Relaxed crystal structures

Na3NbS4 (P-421c), relaxed in r2SCAN+rVV10:
{"group": "P-42_1c", "cell": {"a": 7.022, "c": 7.296}, "sites": [["Na", "4d", 0, 0.5, 0.4188], ["Na", "2a", 0, 0, 0], ["Nb", "2b", 0, 0, 0.5], ["S", "8e", 0.284, 0.3403, 0.1766]]}

Li3NbS4 (I-42m), relaxed in r2SCAN+rVV10:
{"group": "I-42m", "cell": {"a": 5.605, "c": 10.882}, "sites": [["Nb", "2a", 0, 0, 0], ["Li", "2b", 0, 0, 0.5], ["Li", "4d", 0, 0.5, 0.25], ["S", "8i", 0.2355, 0.2355, 0.1205]]}

Li3NbS4 (I-43m), relaxed in r2SCAN+rVV10:
{"group": "I-43m", "cell": {"a": 10.264}, "sites": [["Li", "24g", 0.1304, 0.1304, 0.3705], ["Nb", "8c", 0.3593, 0.3593, 0.3593], ["S", "8c", 0.1146, 0.1146, 0.1146], ["S", "24g", 0.1207, 0.1207, 0.635]]}

Tl3NbS4 (Pnma), relaxed in r2SCAN+rVV10:
{"group": "Pnma", "cell": {"a": 9.103, "b": 10.716, "c": 9.413}, "sites": [["Tl", "8d", 0.924, 0.0445, 0.2055], ["Tl", "4c", 0.0962, 0.25, 0.5963], ["Nb", "4c", 0.2022, 0.25, 1.0307], ["S", "8d", 0.3319, 0.0777, 0.9666], ["S", "4c", 0.9776, 0.25, 0.9266], ["S", "4c", 0.1847, 0.25, 0.2737]]}

Na4Nb2S11 (C2), relaxed in r2SCAN:
{"group": "I2", "cell": {"a": 12.815, "b": 7.02, "c": 10.487, "beta": 102.19}, "sites": [["Na", "4c", 0.1737, 0.401, 0.2243], ["Na", "4c", 0.1402, 0.5142, 0.8368], ["Nb", "4c", 0.1316, 0.0467, -0.0334], ["S", "2a", 0, 0.3036, 0], ["S", "4c", 0.0809, 0.8997, 0.1598], ["S", "4c", 0.1804, 0.7311, 0.0679], ["S", "4c", 0.1761, 0.9155, 0.7631], ["S", "4c", 0.0689, 0.1383, 0.7389], ["S", "4c", 0.2772, 0.2165, 0.042]]}

Tl4Nb2S11 (C2), relaxed in r2SCAN:
{"group": "I2", "cell": {"a": 12.257, "b": 7.822, "c": 10.175, "beta": 95.21}, "sites": [["Tl", "4c", 0.1705, 0.401, 0.227], ["Tl", "4c", 0.0798, 0.6349, 0.7055], ["Nb", "4c", 0.1323, 0.0675, 0.9486], ["S", "2a", 0, 0.2964, 0], ["S", "4c", 0.0742, 0.9333, 0.1544], ["S", "4c", 0.1555, 0.772, 0.0333], ["S", "4c", 0.1989, 0.9736, 0.7361], ["S", "4c", 0.0924, 0.1798, 0.7269], ["S", "4c", 0.2888, 0.1927, 0.0363]]}

Tl3NbS4 (Fdd2), relaxed in r2SCAN+rVV10:
{"group": "Fdd2", "cell": {"a": 28.644, "b": 30.664, "c": 8.372}, "sites": [["Tl", "8a", 0, 0, -0.0085], ["Tl", "8a", 0, 0, 0.4999], ["Tl", "16b", 0.004, 0.2388, 0.0126], ["Tl", "16b", 0.0155, 0.3737, 0.7888], ["Tl", "16b", 0.102, 0.124, 0.4662], ["Tl", "16b", 0.1106, 0.3339, 0.2312], ["Tl", "16b", 0.1173, 0.4718, 0.2766], ["Nb", "16b", 0.0152, 0.1192, 0.8439], ["Nb", "16b", 0.1239, -0.0019, 0.326], ["S", "16b", -0.0006, 0.1687, 0.6525], ["S", "16b", 0.0603, 0.1487, 0.0408], ["S", "16b", 0.0569, 0.063, 0.7384], ["S", "16b", 0.0651, 0.0437, 0.2485], ["S", "16b", 0.0528, 0.4037, 0.4629], ["S", "16b", 0.0789, 0.2851, 0.7495], ["S", "16b", 0.0825, 0.2272, 0.3631], ["S", "16b", 0.092, 0.4382, 0.9492]]}

NaNbS6 (Cmcm), relaxed in r2SCAN:
{"group": "Cmcm", "cell": {"a": 8.717, "b": 10.318, "c": 8.39}, "sites": [["Na", "4b", 0, 0.5, 0], ["Nb", "4c", 0, 0.105, 0.25], ["S", "8f", 0, 0.0942, 0.9547], ["S", "8g", 0.2878, 0.0986, 0.25], ["S", "8g", 0.1836, 0.2774, 0.25]]}

NaNbS6 (Cc), relaxed in r2SCAN+rVV10:
{"group": "Cc", "cell": {"a": 7.656, "b": 12.522, "c": 7.248, "beta": 80.71}, "sites": [["Na", "4a", 0.52, 0.1906, 0.23], ["Nb", "4a", -0.0166, 0.0617, 0.3852], ["S", "4a", 0.1285, 0.0942, 0.662], ["S", "4a", 0.9276, 0.1178, 1.061], ["S", "4a", 0.2991, 0.0363, 0.4402], ["S", "4a", 0.746, 0.0018, 0.1547], ["S", "4a", 0.817, 0.2307, 0.4588], ["S", "4a", 0.0727, 0.2625, 0.3311]]}

NaNbS6 (Cc), relaxed in r2SCAN+rVV10:
{"group": "Cc", "cell": {"a": 7.427, "b": 12.59, "c": 7.2, "beta": 97.21}, "sites": [["Na", "4a", 0, 0.1686, 0], ["Nb", "4a", 0.0065, 0.4862, 0.2565], ["S", "4a", 0.1019, 0.3589, 0.5207], ["S", "4a", 0.1605, 0.3894, 0.014], ["S", "4a", 0.2513, 0.0279, 0.4737], ["S", "4a", 0.3075, 0.143, 0.2863], ["S", "4a", 0.3384, 0.4713, 0.203], ["S", "4a", 0.3952, 0.1968, 0.8286]]}

Li3NbS4 (I41/amd), relaxed in r2SCAN+rVV10:
{"group": "I4_1/amd", "origin": 1, "cell": {"a": 14.502, "c": 10.272}, "sites": [["Li", "16f", 0.1187, 0.25, 0.125], ["Li", "16f", 0.3784, 0.25, 0.125], ["Li", "16h", 0, 0.369, 0.8821], ["Nb", "16h", 0, 0.1406, 0.857], ["S", "16h", 0, 0.115, 0.1142], ["S", "16h", 0, 0.1198, 0.6339], ["S", "32i", 0.1223, 0.2429, 0.8757]]}
